Relaxed crystal structures

SmNiSn (Pnma), relaxed in r2SCAN:
{"group": "Pnma", "cell": {"a": 7.339, "b": 4.515, "c": 7.63}, "sites": [["Sm", "4c", 0.0175, 0.25, 0.1998], ["Ni", "4c", 0.3067, 0.25, 0.9163], ["Sn", "4c", 0.1871, 0.25, 0.5887]]}

LuNiSn (Pnma), relaxed in r2SCAN:
{"group": "Pnma", "cell": {"a": 6.931, "b": 4.382, "c": 7.582}, "sites": [["Lu", "4c", 1.0124, 0.25, 0.2019], ["Ni", "4c", 0.2963, 0.25, 0.9142], ["Sn", "4c", 0.1902, 0.25, 0.5867]]}

YbNiSn (Pnma), relaxed in r2SCAN:
{"group": "Pnma", "cell": {"a": 7.138, "b": 4.458, "c": 7.553}, "sites": [["Yb", "4c", 0.0165, 0.25, 0.1937], ["Ni", "4c", 0.3019, 0.25, 0.9091], ["Sn", "4c", 0.1814, 0.25, 0.5843]]}

TaNiP (Pnma), relaxed in PBEsol:
{"group": "Pnma", "cell": {"a": 6.053, "b": 3.554, "c": 7.028}, "sites": [["Ta", "4c", 0.9787, 0.25, 0.1668], ["Ni", "4c", 0.3489, 0.25, 0.931], ["P", "4c", 0.2172, 0.25, 0.6222]]}

ThNiGe (P63/mmc), relaxed in r2SCAN:
{"group": "P6_3/mmc", "cell": {"a": 4.185, "c": 7.921}, "sites": [["Th", "2a", 0, 0, 0], ["Ni", "2c", "1/3", "2/3", 0.25], ["Ge", "2d", "1/3", "2/3", 0.75]]}

SmNiGe (Pnma), no spin, relaxed in r2SCAN:
{"group": "Pnma", "cell": {"a": 7.124, "b": 4.277, "c": 7.267}, "sites": [["Sm", "4c", 1.0108, 0.25, 0.2062], ["Ni", "4c", 0.3093, 0.25, 0.9187], ["Ge", "4c", 0.1954, 0.25, 0.5887]]}
